Relaxed structures: amorphous SiO2/HfO2 with an oxide layer of 50% Ag and 50% Ti

Each slab has the added oxide between SiO2 below and HfO2 above. Learned potentials melted, quenched and relaxed it. DFT then relaxed only its middle, for up to 12 steps.

A slab (Ag4Hf24O106Si24Ti4), relaxed in r2SCAN:
162
Lattice="10.5 0 0 0 10.5 0 0 0 29" pbc="T T F"
O 6.747 2.186 5.447
O 5.884 4.93 5.36
O 7.482 9.965 5.513
O 4.007 6.961 5.645
O 6.456 7.503 5.658
O 4.28 2.982 5.809
O 2.395 1.121 5.928
O 2.08 8.963 5.853
Si 5.82 3.424 6.016
O 1.711 3.65 6.013
O 1.597 6.34 5.982
Si 5.43 6.338 6.088
Si 7.099 0.85 6.313
Si 2.645 7.499 6.334
Si 7.484 8.54 6.324
Si 2.865 2.581 6.449
O 9.919 5.189 6.432
O 8.898 7.745 6.371
Si 1.023 4.974 6.624
Si 1.762 10.338 6.683
O 0.201 0.15 7.013
O 5.765 0.5 7.213
O 8.332 1.097 7.333
Si 9.241 6.435 7.261
O 6.34 3.605 7.557
O 5.428 6.012 7.703
O 2.886 7.628 7.939
O 7.07 8.876 7.872
O 3.097 2.569 8.049
O 7.943 5.783 7.953
Si 9.657 0.679 8.143
O 2.472 10.2 8.127
O 1.308 4.886 8.226
Si 6.574 5.019 8.34
O 10.321 6.966 8.383
Si 6.027 9.979 8.463
O 10.076 2.051 8.937
Si 3.154 8.936 8.861
O 4.735 9.194 8.991
Si 0.485 5.763 9.308
O 9.463 10.061 9.305
O 6.543 0.397 9.691
Si 3.087 2.607 9.658
O 6.352 5.03 9.934
O 10.025 4.589 9.973
Si 0.022 3.014 10.135
O 4.146 3.704 10.209
O 3.534 1.184 10.313
O 1.641 2.995 10.276
O 2.485 8.733 10.278
O 1.528 6.233 10.42
O 8.989 7.727 10.641
Si 9.255 9.267 10.748
Si 5.084 4.792 10.923
O 4.127 6.099 11.24
Si 6.722 0.473 11.304
O 9.894 2.421 11.481
O 0.235 9.477 11.572
O 8.04 10.071 11.576
Si 2.542 6.226 11.659
Si 1.783 9.061 11.679
O 6.888 2.002 11.846
Si 3.771 0.772 11.878
Ag 8.45 6.002 11.862
O 5.258 0.104 11.995
O 5.814 4.341 12.314
O 2.676 10.191 12.399
O 2.087 7.608 12.479
O 2.271 4.983 12.647
O 3.411 2.112 12.747
Si 6.788 3.162 12.982
Si 9.608 2.575 13.066
O 8.352 3.684 13.153
Ag 0.061 7.305 13.444
Ti 2.325 3.375 13.52
O 9.082 1.19 13.687
O 0.524 3.052 13.748
O 8.512 7.45 13.727
Ag 4.659 5.427 14.344
O 6.123 2.857 14.414
O 5.914 7.023 14.715
O 0.86 0.078 14.926
O 3.364 3.791 14.93
Ti 9.559 0.254 15.223
Ti 7.756 7.541 15.283
O 3.443 8.743 15.518
O 3.896 1.227 15.985
Hf 4.904 2.9 16.045
Ti 4.962 7.891 16.027
O 8.826 9.18 15.952
Hf 2.451 10.341 16.022
O 8.27 6.087 16.216
O 9.069 1.453 16.406
O 6.455 8.772 16.431
O 4.625 6.785 17.44
O 6.539 3.46 17.458
O 4.15 4.032 17.525
O 1.496 0.081 17.683
O 1.441 4.224 17.729
O 6.559 0.447 17.793
O 1.778 7.155 17.753
Ag 2.485 2.199 17.856
Hf 7.933 1.981 18.037
Hf 7.923 9.268 18.017
Hf 8.082 5.422 18.105
Hf 2.904 5.592 18.153
O 9.086 3.572 18.437
O 7.295 7.324 18.355
O 9.787 8.755 18.636
O 8.965 0.523 18.934
O 9.714 5.875 19.088
O 4.448 9.041 19.087
Hf 0.383 0.137 19.343
O 4.32 1.977 19.328
Hf 5.363 3.737 19.339
Hf 0.338 3.991 19.321
Hf 5.495 7.347 19.34
Hf 0.587 7.409 19.278
Hf 5.364 0.269 19.433
O 4.304 5.584 19.65
O 6.828 5.283 19.721
O 1.038 2.074 19.789
O 6.845 2.174 19.847
O 1.654 5.567 19.883
O 1.532 9.087 19.95
O 6.87 9.219 19.86
O 0.37 0.331 21.497
O 5.622 0.328 21.499
O 0.366 3.818 21.507
O 5.617 3.817 21.501
O 0.369 7.316 21.496
O 5.62 7.318 21.494
O 2.895 0.321 21.688
O 8.145 0.324 21.695
O 2.891 3.817 21.701
O 8.142 3.821 21.704
O 2.891 7.314 21.685
O 8.142 7.322 21.692
Hf 1.775 2.068 21.987
Hf 7.027 2.072 21.989
Hf 1.774 5.565 21.986
Hf 7.027 5.57 21.983
Hf 1.779 9.068 21.974
Hf 7.029 9.072 21.982
Hf 4.361 0.318 23.078
Hf 9.614 0.322 23.081
Hf 4.362 3.816 23.084
Hf 9.611 3.82 23.09
Hf 4.359 7.315 23.073
Hf 9.611 7.321 23.079
O 0.402 9.072 23.441
O 5.65 9.069 23.446
O 0.403 2.067 23.46
O 3.211 2.063 23.513
O 5.651 2.07 23.458
O 8.463 2.07 23.517
O 0.401 5.572 23.458
O 3.212 5.571 23.509
O 5.65 5.569 23.45
O 8.461 5.576 23.512
O 3.212 9.066 23.499
O 8.463 9.071 23.51

A slab (Ag4Hf24O106Si24Ti4), relaxed in r2SCAN:
162
Lattice="10.5 0 0 0 10.5 0 0 0 29" pbc="T T F"
O 0.84 8.941 5.389
O 9.098 7.178 5.632
O 5.346 7.885 5.708
O 3.725 9.862 5.653
O 6.382 10.398 5.843
O 8.989 4.465 5.894
O 1.665 0.791 5.956
O 8.192 1.866 6.049
O 2.261 3.598 6.121
O 4.191 5.452 6.085
O 6.791 5.821 6.109
Si 2.143 9.735 6.094
Si 9.937 8.491 6.168
Si 5.168 9.394 6.276
O 8.937 9.77 6.258
Si 8.383 5.905 6.378
Si 5.375 6.476 6.507
Si 7.77 0.373 6.557
Si 1.586 2.216 6.718
Si 9.028 3.075 6.746
O 0.037 2.566 6.924
Si 2.922 4.879 6.912
O 1.899 6.135 7.151
O 2.336 8.826 7.455
O 10.449 7.977 7.623
Si 1.474 7.513 7.931
O 5.347 9.317 7.905
O 8.534 5.994 8.004
O 2.355 1.893 8.105
O 5.153 6.781 8.104
O 7.542 0.557 8.153
O 8.458 3.424 8.244
O 3.437 4.273 8.343
Si 5.214 8.133 9.02
Si 8.52 4.809 9.114
Si 2.932 2.97 9.158
O 1.623 7.276 9.512
Si 7.192 10.268 9.539
O 6.749 8.649 9.608
O 9.874 4.994 9.949
O 4.16 2.356 10.029
O 7.252 4.781 10.133
O 1.797 3.347 10.238
O 4.206 8.151 10.224
O 6.026 0.589 10.276
O 8.53 10.393 10.432
O 0.221 9.141 10.67
O 0.164 1.416 10.846
Si 1.111 7.82 10.949
Si 4.695 1.167 10.97
O 3.582 10.497 11.081
Si 9.968 10.491 11.143
Si 1.04 2.65 11.497
Si 10.041 5.251 11.541
Si 3.737 8.95 11.587
Si 7.061 5.286 11.677
O 0.421 6.59 11.742
O 6.046 6.487 11.812
O 2.301 8.296 11.921
Ag 7.052 8.435 11.966
O 0.139 3.87 12.142
O 8.595 5.584 12.191
O 5.115 1.608 12.497
O 2.004 2.081 12.643
O 6.488 4.161 12.728
O 9.813 10.414 12.764
O 4.668 8.849 12.873
O 7.229 0.109 12.968
Si 6.098 1.052 13.64
Si 8.585 10.095 13.73
Ag 5.907 6.846 14
O 8.441 8.529 14.064
O 7.029 2.27 14.3
Si 6.712 3.903 14.295
Ti 1.803 2.171 14.51
O 10.492 1.978 14.682
O 8.189 4.359 14.842
O 5.421 0.423 14.939
Ag 3.956 8.573 14.878
O 2.28 3.716 15.004
O 8.562 0.163 15.255
O 5.641 4.275 15.414
Ag 3.517 5.446 15.442
O 2.616 0.818 15.664
Hf 8.859 2.304 15.658
O 6.858 7.47 15.865
O 9.637 7.199 16.044
Ti 8.328 8.631 15.971
Ti 8.978 5.457 16.211
O 10.028 3.951 16.405
Hf 4.304 0.608 16.554
O 4.384 9.037 17.052
O 4.392 2.508 17.264
O 7.27 2.65 17.251
O 9.477 1.599 17.387
O 7.528 5.443 17.376
O 9.74 9.298 17.429
O 4.794 5.877 17.489
O 7.216 9.225 17.494
Hf 5.766 3.995 17.607
O 1.866 5.752 17.592
O 1.717 9.251 17.65
Hf 5.803 7.672 17.706
O 1.5 2.378 17.813
O 9.988 5.744 17.931
Hf 0.446 7.575 17.946
Hf 0.533 0.476 18.005
Ti 0.627 4.135 18.078
O 4.101 0.51 18.688
Hf 8.273 2.159 19.024
Hf 3.154 2.353 19.049
Hf 3.273 5.824 19.069
Hf 3.14 9.259 19.084
Hf 8.397 9.387 19.135
O 9.655 3.782 19.205
O 4.334 4.043 19.21
Hf 8.426 5.691 19.212
O 4.328 7.632 19.251
O 7.005 7.374 19.419
O 9.532 7.619 19.362
O 9.678 0.453 19.486
O 7.039 4.016 19.501
O 1.815 0.507 19.606
O 7.11 0.543 19.572
O 1.834 4.12 19.582
O 1.778 7.496 19.553
O 2.943 2.261 21.224
O 8.191 2.272 21.216
O 2.945 5.767 21.223
O 8.194 5.758 21.216
O 2.941 9.263 21.224
O 8.189 9.26 21.215
O 0.417 2.265 21.41
O 5.665 2.265 21.411
O 0.42 5.766 21.415
O 5.668 5.764 21.409
O 0.415 9.265 21.41
O 5.663 9.265 21.411
Hf 1.534 0.515 21.706
Hf 6.781 0.515 21.699
Hf 1.537 4.015 21.706
Hf 6.788 4.014 21.701
Hf 1.536 7.516 21.708
Hf 6.783 7.515 21.698
Hf 4.202 2.263 22.806
Hf 9.449 2.264 22.8
Hf 4.205 5.763 22.804
Hf 9.449 5.762 22.802
Hf 4.199 9.263 22.807
Hf 9.447 9.263 22.799
O 0.098 0.514 23.228
O 2.908 0.513 23.178
O 5.351 0.514 23.231
O 8.158 0.516 23.164
O 0.102 4.012 23.23
O 2.913 4.016 23.176
O 5.355 4.014 23.229
O 8.161 4.016 23.177
O 0.099 7.516 23.231
O 2.911 7.516 23.18
O 5.353 7.513 23.227
O 8.159 7.512 23.168

A slab (Ag4Hf24O106Si24Ti4), relaxed in r2SCAN:
162
Lattice="10.5 0 0 0 10.5 0 0 0 29" pbc="T T F"
O 9.739 0.756 5.399
O 1.187 9.284 5.529
O 9.006 8.667 5.727
O 8.738 3.546 5.826
O 8.251 6.157 5.81
Si 10.173 9.781 5.985
O 3.973 8.956 6.128
O 6.047 0.08 6.244
O 2.245 6.961 6.186
Si 9.345 2.083 6.309
O 5.645 2.652 6.335
O 3.972 4.904 6.335
O 6.487 8.022 6.397
Si 2.411 8.58 6.4
Si 8.047 7.609 6.524
Si 8.325 4.835 6.747
Si 5.438 9.182 6.803
O 3.032 2.526 6.853
Si 6.451 1.424 7.047
O 0.265 2.458 6.976
Si 4.377 3.445 6.967
Si 2.793 5.747 7.114
O 8.058 1.578 7.17
Si 1.647 2.975 7.608
O 1.712 4.614 7.586
O 6.914 4.845 7.594
O 10.213 9.863 7.606
O 9.506 5.06 7.86
O 2.159 9.079 7.936
O 8.411 7.379 8.133
O 3.34 6.514 8.426
O 5.422 9.258 8.446
O 4.755 3.789 8.527
O 0.404 7.352 8.529
Si 0.667 8.96 8.55
O 5.941 1.275 8.58
Si 9.608 6.411 8.758
O 1.731 2.239 9.037
Si 6.05 4.673 8.975
Si 5.605 10.487 9.496
O 5.215 5.791 9.9
O 7.141 4.034 9.968
Si 3.574 6.287 10.009
O 0.584 9.399 10.095
O 4.334 0.521 10.332
O 9.849 5.967 10.28
O 2.159 5.602 10.513
O 6.786 10.027 10.528
Si 1.438 2.425 10.611
O 0.497 3.7 10.817
Ag 6.822 7.387 10.992
Si 0.638 5.287 11.09
O 3.734 7.484 11.095
O 0.634 1.199 11.245
O 7.916 1.818 11.181
O 2.885 2.548 11.33
Si 4.257 1.709 11.447
O 5.485 2.749 11.444
Si 7.059 3.191 11.368
Si 0.228 10.168 11.467
Si 7.712 0.292 11.682
O 9.133 10.027 11.738
O 7.606 4.078 12.575
O 0.241 5.554 12.616
Si 3.91 7.223 12.719
O 4.318 0.922 12.82
O 8.11 6.628 12.776
O 1.012 9.626 12.77
O 6.969 0.238 13.116
O 3.467 5.714 13.125
O 5.471 7.375 13.057
Ti 9.146 4.927 13.435
O 3.134 8.418 13.552
O 9.724 3.405 14.036
Ti 7.028 6.791 14.139
Si 1.99 9.448 14.053
Si 3.988 1.276 14.34
O 3.748 2.85 14.51
O 2.578 0.449 14.6
Ti 3.61 4.74 14.719
O 7.256 8.486 14.754
Ti 7.065 10.256 14.928
Ag 1.096 2.818 15.142
O 8.337 5.623 15.088
O 5.199 5.6 15.189
O 5.166 0.621 15.28
Ag 7.956 2.849 15.304
O 1.955 5.166 15.298
O 8.661 0.459 15.359
Ag 4.715 8.148 15.485
O 1.395 9.036 15.45
O 3.722 4.196 16.945
O 6.941 6.886 16.94
O 10.333 4.253 17.003
O 0 6.737 17.019
O 3.628 9.455 17.04
O 6.869 9.672 17.011
Hf 1.679 10.391 16.984
O 6.92 1.616 17.072
O 6.981 4.334 17.095
O 3.437 6.718 17.083
Hf 1.653 5.591 17.238
Hf 8.686 5.66 17.162
O 10.291 9.511 17.238
O 0.304 1.468 17.349
Hf 5.295 5.636 17.311
Hf 8.778 0.375 17.427
Hf 5.147 0.419 17.489
O 3.144 1.423 17.46
Hf 6.953 8.239 18.528
Hf 6.981 2.995 18.588
Hf 3.597 3.057 18.553
Hf 10.338 3.062 18.565
Hf 3.465 8.121 18.603
Hf 10.437 8.08 18.6
O 8.667 7.066 18.733
O 8.719 1.866 18.809
O 5.247 7.086 18.817
O 5.235 1.867 18.891
O 1.732 4.08 18.885
O 1.708 6.992 18.864
O 1.767 9.589 18.91
O 5.235 4.379 19.044
O 8.72 4.38 19.007
O 5.23 9.614 19.06
O 8.579 9.611 19.066
O 3.468 3.198 20.705
O 6.956 3.195 20.708
O 10.443 3.197 20.703
O 3.478 8.449 20.698
O 6.968 8.446 20.703
O 10.458 8.447 20.701
O 3.463 0.476 20.892
O 6.961 0.476 20.901
O 10.459 0.475 20.894
O 3.466 5.724 20.901
O 6.961 5.726 20.907
O 10.46 5.723 20.901
Hf 1.71 4.617 21.185
Hf 5.213 4.611 21.194
Hf 8.707 4.61 21.191
Hf 1.712 9.866 21.178
Hf 5.214 9.862 21.182
Hf 8.709 9.861 21.184
Hf 3.46 1.947 22.286
Hf 6.958 1.948 22.293
Hf 10.455 1.948 22.286
Hf 3.468 7.202 22.286
Hf 6.966 7.202 22.293
Hf 10.464 7.2 22.287
O 1.719 8.5 22.65
O 1.708 0.807 22.704
O 5.205 0.802 22.709
O 8.71 0.802 22.711
O 1.702 3.247 22.653
O 5.207 3.245 22.671
O 8.701 3.245 22.669
O 1.714 6.06 22.71
O 5.213 6.056 22.718
O 8.717 6.055 22.715
O 5.218 8.498 22.661
O 8.714 8.497 22.664

A slab (Ag4Hf24O106Si24Ti4), relaxed in r2SCAN:
162
Lattice="10.5 0 0 0 10.5 0 0 0 29" pbc="T T F"
O 8.508 2.124 5.495
O 2.84 7.321 5.545
O 8 7.351 5.506
O 0.157 7.94 5.463
O 0.565 1.267 5.65
O 5.884 2.443 5.735
O 5.411 6.386 5.71
O 2.162 9.77 5.659
O 3.276 1.653 5.866
O 7.429 4.682 5.863
O 9.048 9.944 5.861
Si 1.643 8.293 6.042
Si 9.534 1 6.128
Si 9.2 8.319 6.112
Si 7.337 3.072 6.169
Si 6.974 6.236 6.182
Si 1.981 0.748 6.275
Si 3.934 6.487 6.404
O 3.195 5.057 6.63
Si 4.66 1.943 6.684
O 4.979 0.571 7.5
O 1.437 8.235 7.639
O 9.583 1.3 7.732
O 9.196 7.953 7.715
O 7.467 2.858 7.777
O 4.41 3.12 7.774
O 7.012 6.582 7.783
O 4.149 7.168 7.846
O 1.915 0.639 7.92
Si 3.121 4.091 7.917
O 1.792 3.168 8.049
O 7.395 0.229 8.347
Si 8.22 1.629 8.535
Si 8.152 7.243 8.743
Si 5.835 0.018 8.753
Si 1.863 1.843 9.012
O 5.612 8.971 8.961
O 3.097 4.985 9.221
O 9.005 5.892 9.183
Si 4.417 7.921 9.26
Si 1.643 8.282 9.254
O 3.115 8.895 9.529
O 8.548 1.914 10.04
O 3.095 2.234 10.005
O 1.643 6.842 10.02
O 5.653 0.95 10.097
O 0.7 1.594 10.115
O 7.748 7.938 10.13
O 0.515 9.047 10.139
Si 2.002 5.327 10.358
O 0.494 4.658 10.468
Si 9.516 5.328 10.59
O 4.702 7.045 10.556
O 8.434 4.239 11.174
Ag 5.995 5.432 11.279
Si 8.5 2.648 11.447
Si 3.162 2.994 11.46
Si 5.726 1.509 11.621
O 2.793 4.59 11.589
Si 0.701 1.548 11.747
O 9.399 6.525 11.662
Si 8.271 7.714 11.68
O 4.719 2.792 11.809
Si 0.258 9.084 11.761
O 9.146 9.033 12.045
O 7.145 2.167 12.142
O 0.723 0.042 12.274
O 9.825 2.251 12.286
Ag 4.886 8.552 12.29
O 2.027 2.256 12.362
O 5.506 0.287 12.626
O 1.008 7.958 12.647
O 7.07 7.355 12.66
O 5.13 2.177 14.435
O 7.851 10.182 14.434
Ti 6.052 0.558 14.492
Ag 6.272 6.83 14.537
Ti 1.348 7.754 14.471
O 5.077 9.458 14.653
O 2.918 6.998 14.773
O 1.464 9.543 14.798
Ag 8.753 8.207 14.948
Ti 8.863 0.852 15.343
O 0.225 1.375 15.412
O 7.567 2.001 15.472
Si 1.447 0.347 15.707
O 2.977 0.876 15.661
O 3.469 4.35 15.698
O 0.092 7.183 15.669
Hf 4.111 2.564 16.01
Hf 4.159 9.61 16.378
O 5.585 0.686 16.482
Hf 3.456 6.117 16.543
O 5.583 6.248 16.453
O 2.788 8.271 17.143
O 8.84 0.394 17.151
O 1.221 10.476 17.273
O 5.521 3.113 17.381
O 8.763 5.723 17.426
O 1.526 5.755 17.358
O 5.614 8.605 17.417
O 8.687 8.189 17.45
Hf 7.096 1.786 17.631
O 1.725 2.83 17.56
O 8.884 2.888 17.635
Ti 10.396 6.672 17.675
Hf 7.029 6.977 17.74
Hf 0.089 1.701 17.965
O 3.764 10.478 18.348
O 3.737 5.373 18.5
Hf 2.042 9.25 18.832
Hf 1.851 4.272 18.915
Hf 8.818 9.552 18.933
O 7.035 0.23 18.96
Hf 8.756 4.355 19.023
O 0.257 8.106 19.04
Hf 5.207 4.157 19.099
O 6.864 5.453 19.053
O 10.49 5.446 19.186
Hf 5.337 9.527 19.16
O 10.397 0.238 19.331
O 7.054 2.906 19.457
O 0.09 2.982 19.543
O 7.079 8.165 19.506
O 3.561 3.061 19.581
O 3.652 8.266 19.613
O 1.838 4.092 21.162
O 5.335 4.099 21.159
O 8.836 4.093 21.157
O 1.839 9.341 21.16
O 5.336 9.348 21.157
O 8.833 9.344 21.158
O 8.836 6.816 21.348
O 1.836 1.563 21.353
O 5.335 1.571 21.351
O 8.837 1.566 21.353
O 1.835 6.813 21.355
O 5.336 6.821 21.358
Hf 0.087 2.68 21.643
Hf 3.585 2.684 21.642
Hf 7.086 2.685 21.64
Hf 0.086 7.93 21.64
Hf 3.584 7.933 21.645
Hf 7.087 7.935 21.641
Hf 1.835 0.094 22.745
Hf 5.335 0.098 22.741
Hf 8.834 0.095 22.743
Hf 1.835 5.344 22.746
Hf 5.335 5.347 22.746
Hf 8.835 5.346 22.74
O 0.085 4.05 23.114
O 3.587 4.052 23.117
O 7.086 4.053 23.114
O 0.084 9.3 23.111
O 3.587 9.302 23.118
O 7.086 9.303 23.116
O 0.085 1.242 23.172
O 3.585 1.244 23.169
O 7.084 1.245 23.166
O 0.083 6.493 23.169
O 3.583 6.493 23.173
O 7.089 6.495 23.168

A slab (Ag4Hf24O106Si24Ti4), relaxed in r2SCAN:
162
Lattice="10.5 0 0 0 10.5 0 0 0 29" pbc="T T F"
O 2.934 7.616 5.236
O 2.021 5.082 5.389
O 2.283 10.496 5.604
O 10.009 3.853 5.755
O 4.697 5.555 5.794
Si 3.159 6.142 5.92
O 1.854 2.555 6.009
O 7.084 4.106 6.01
Si 2.674 8.983 6.118
Si 1.091 3.98 6.188
O 6.705 0.15 6.368
Si 2.622 1.268 6.588
O 4.266 1.364 6.575
Si 8.585 3.684 6.601
O 9.384 10.019 6.565
Si 6.032 5.204 6.684
O 4.204 9.258 6.695
O 8.49 2.088 6.945
O 6.965 6.523 6.937
O 1.292 8.655 6.949
Si 5.177 0.056 6.975
Si 8.154 0.487 7.096
O 9.471 7.399 7.168
Si 10.236 8.835 7.36
O 2.877 6.383 7.507
O 1.141 4.42 7.754
O 8.774 4.814 7.782
Si 8.352 6.4 7.8
O 2.164 1.002 8.148
O 5.543 4.683 8.158
O 5.476 10.496 8.538
Si 2.068 5.465 8.57
O 8.065 0.122 8.674
O 10.206 9.215 8.941
O 8.113 6.848 9.306
O 3.222 4.619 9.393
Si 4.829 4.899 9.605
O 1.173 6.281 9.632
Si 1.773 1.32 9.683
O 0.54 2.356 9.656
Si 9.094 10.086 9.799
O 3.498 9.25 9.909
Si 5.002 9.878 9.933
O 4.827 6.45 10.135
O 8.619 3.329 10.315
O 1.297 10.434 10.412
O 5.91 8.698 10.524
O 2.979 1.866 10.619
O 5.708 4.133 10.706
O 9.36 0.825 10.815
Si 9.847 2.389 10.763
Si 8.361 7.421 10.778
O 8.397 9.04 10.817
O 5.166 0.579 11.018
Si 2.353 9.398 11.072
Si 0.833 6.672 11.162
O 9.794 7.029 11.328
Si 5.607 7.289 11.257
O 1.737 7.975 11.542
Ti 7.41 3.955 11.58
O 7.123 6.77 11.614
Si 3.835 1.123 11.806
O 10.496 2.907 12.168
O 0.966 5.4 12.196
Ag 7.199 0.267 12.321
O 3.045 10.247 12.271
O 7.121 2.583 12.528
O 8.792 4.818 12.631
O 4.781 7.381 12.646
Si 10.294 4.347 12.947
O 4.249 2.028 13.018
Ag 2.836 4.967 13.204
Si 5.105 7.435 14.258
O 7.339 10.361 14.425
O 0.25 4.287 14.488
Ag 7.445 2.883 14.562
O 4.247 4.197 14.558
O 6.464 6.671 14.603
Ti 3.965 2.345 14.831
O 2.38 1.459 14.937
O 5.016 8.936 14.886
O 3.853 6.811 15.139
O 1.973 9.389 15.371
Ag 0.213 7.953 15.593
O 5.203 1.377 15.733
O 10.46 0.642 15.76
Ti 6.331 10.2 15.753
Si 1.544 0.419 15.851
O 9.378 6.221 15.865
Hf 7.47 6.48 16.345
Ti 0.218 4.76 16.371
Hf 4.007 5.003 16.393
O 8.16 3.188 16.474
Hf 3.477 8.509 16.477
O 1.917 5.501 16.607
O 3.54 3.083 16.781
O 7.118 8.374 16.834
O 5.973 4.97 16.856
O 7.452 0.506 17.082
Hf 9.225 1.56 17.074
O 0.334 3.135 17.245
O 4.541 9.988 17.222
O 2.04 0.598 17.437
Hf 4.038 1.372 17.825
O 3.94 6.683 17.805
O 1.955 8.489 17.787
O 10.453 5.557 18.142
Hf 7.159 3.747 18.221
O 7.818 5.772 18.282
O 9.63 10.227 18.328
Hf 1.759 6.48 18.572
Hf 7.58 9.508 18.608
O 5.399 2.739 18.681
O 8.895 2.509 18.847
Hf 0.868 9.821 19.089
O 5.646 8.8 19.296
O 0.3 7.798 19.377
Hf 0.262 3.296 19.488
O 1.876 4.608 19.65
Hf 9.291 6.5 19.606
Hf 4.919 6.93 19.709
O 3.88 0.896 19.817
O 8.13 8.088 19.838
O 7.102 0.39 19.9
O 1.115 1.271 19.86
O 2.877 7.403 19.992
O 6.947 3.97 20.182
O 9.474 4.613 20.338
Hf 5.193 3.174 20.843
O 4.321 5.177 20.758
Hf 5.239 10.141 20.839
O 6.613 6.446 21.097
O 4.645 7.888 21.419
O 1.118 9.696 21.417
O 0.753 3.052 21.543
O 9.128 9.671 21.541
O 0.972 6.312 21.557
Hf 2.329 1.06 21.679
O 5.923 1.587 21.725
Hf 7.935 0.917 21.831
O 3.377 2.878 21.832
Hf 7.968 4.74 21.797
O 9.014 6.53 21.795
Hf 2.272 4.673 21.857
Hf 2.56 8.097 21.866
O 8.623 2.836 22.036
O 3.556 10.02 22.104
Hf 7.631 8.039 22.202
O 6.628 9.833 22.2
O 6.059 4.252 22.577
Hf 5.185 6.116 22.656
O 3.19 6.263 22.917
Hf 10.436 9.769 23.13
Hf 10.26 2.884 23.237
O 1.148 1.101 23.342
Hf 10.375 6.423 23.256
O 9.144 0.919 23.524
O 1.229 8.148 23.496
O 1.141 4.527 23.565
O 9.165 4.71 23.577
O 6.461 7.243 23.607
O 9.202 8.18 23.681

A slab (Ag4Hf24O106Si24Ti4), relaxed in r2SCAN:
162
Lattice="10.5 0 0 0 10.5 0 0 0 29" pbc="T T F"
O 0.076 7.246 5.269
O 2.615 6.814 5.445
O 3.907 4.44 5.849
O 7.717 6.801 5.798
O 5.443 2.107 5.936
O 1.752 9.341 5.911
O 6.523 4.466 5.987
Si 1.427 7.761 6.021
O 3.986 0.092 6.095
O 5.176 6.732 6.087
Si 9.23 7.217 6.198
Si 3.738 6.014 6.277
O 6.92 10.473 6.281
Si 5.208 3.607 6.412
O 9.103 8.836 6.384
Si 5.449 0.635 6.615
Si 6.545 5.991 6.554
Si 2.524 10.424 6.843
O 1.488 1.186 7.068
Si 8.323 10.082 7.052
O 9.539 5.99 7.242
O 9.348 0.839 7.254
O 10.342 3.313 7.283
O 1.266 7.563 7.637
Si 0.108 1.765 7.763
O 3.376 6.123 7.862
O 5.057 3.62 8.029
Si 10.142 4.735 8.063
O 5.37 0.556 8.234
O 6.45 5.825 8.205
O 2.964 9.984 8.361
O 7.96 9.428 8.478
Si 2.001 6.512 8.633
O 1.083 5.178 8.673
Si 5.653 4.68 9.092
Si 4.172 0.146 9.24
O 0.358 1.931 9.337
O 9.25 4.33 9.398
Si 8.627 9.43 9.951
O 3.836 1.449 10.129
O 6.833 4.19 10.072
O 2.31 7.142 10.051
O 4.471 4.972 10.187
O 9.135 7.91 10.182
O 10.014 10.228 10.172
O 4.551 9.488 10.313
Si 10.247 1.264 10.675
Si 8.291 4.439 10.707
O 8.692 1.81 10.887
O 7.559 10.034 11.019
O 8.91 5.792 11.425
Si 4.446 1.647 11.623
O 6.088 1.681 11.638
Si 9.527 7.266 11.605
Si 2.216 7.05 11.654
Si 7.564 0.987 11.778
Si 4.16 4.643 11.759
O 0.638 1.449 11.945
Si 4.311 9.281 11.91
O 0.612 7.107 12.006
O 3.814 3.07 12.086
O 7.957 3.771 12.214
O 2.932 5.657 12.157
O 2.998 8.352 12.216
O 4.055 0.318 12.521
O 5.627 8.586 12.487
O 5.486 4.877 12.654
O 8.738 8.107 12.75
O 8.034 0.788 13.341
Si 6.893 4.335 13.336
Ag 0.024 2.43 13.605
Ag 9.881 5.094 13.608
Hf 6.761 7.59 13.705
O 7.438 5.717 13.977
Ti 9.123 9.521 14.282
O 6.745 3.15 14.417
O 5.093 7.286 14.77
O 0.021 8.421 14.766
O 7.61 8.838 14.955
Ti 7.909 1.789 15.142
O 9.579 3.155 15.316
O 9.505 0.388 15.381
Ag 4.432 1.219 15.368
O 2.221 6.843 15.4
Ag 1.412 1.141 15.511
O 10.252 5.893 15.624
Si 0.668 7.233 15.701
O 6.682 0.793 15.863
Ti 3.876 7.553 15.957
O 3.092 9.32 15.996
Hf 9.752 4.341 16.975
O 1.861 2.736 17.126
O 7.879 3.05 17.151
O 0.592 7.889 17.211
O 4.403 5.914 17.266
O 4.983 8.402 17.332
O 4.74 3.265 17.443
O 8.155 5.566 17.498
O 8.24 8.458 17.495
O 1.296 0.066 17.641
O 4.665 0.418 17.594
O 8.33 0.395 17.746
O 1.116 5.24 17.701
Hf 2.937 4.352 17.846
Hf 6.446 4.353 17.797
Ti 3.097 9.795 17.767
Hf 6.571 9.76 17.799
Hf 9.934 9.615 17.939
O 10.048 2.996 18.611
O 2.87 8.251 18.78
Hf 1.296 1.797 18.922
Hf 4.715 1.878 19.041
Hf 8.298 1.937 18.975
Hf 1.078 6.86 18.994
Hf 4.722 7.145 18.974
Hf 8.222 7.071 18.977
O 6.516 3.071 19.302
O 6.336 5.742 19.345
O 6.465 8.296 19.278
O 2.997 0.533 19.447
O 6.436 0.535 19.428
O 2.956 3.074 19.378
O 2.977 5.782 19.447
O 9.983 8.312 19.4
O 10.055 0.584 19.491
O 9.884 5.801 19.495
O 1.214 1.687 21.128
O 4.705 1.687 21.127
O 8.211 1.682 21.125
O 1.217 6.934 21.109
O 4.7 6.935 21.11
O 8.211 6.929 21.107
O 1.212 4.405 21.32
O 4.712 4.406 21.321
O 8.212 4.4 21.311
O 1.215 9.659 21.311
O 4.711 9.659 21.311
O 8.213 9.655 21.304
Hf 2.962 0.278 21.608
Hf 6.463 0.273 21.603
Hf 9.964 0.272 21.604
Hf 2.962 5.522 21.599
Hf 6.463 5.517 21.594
Hf 9.962 5.516 21.594
Hf 1.212 2.935 22.715
Hf 4.712 2.936 22.714
Hf 8.212 2.933 22.711
Hf 1.214 8.182 22.695
Hf 4.711 8.184 22.696
Hf 8.213 8.181 22.69
O 2.961 1.64 23.09
O 6.463 1.637 23.081
O 9.962 1.635 23.083
O 2.962 4.085 23.134
O 6.465 4.082 23.133
O 9.959 4.08 23.132
O 2.961 6.89 23.074
O 6.461 6.888 23.061
O 9.964 6.885 23.062
O 2.963 9.332 23.127
O 6.465 9.328 23.122
O 9.961 9.325 23.12
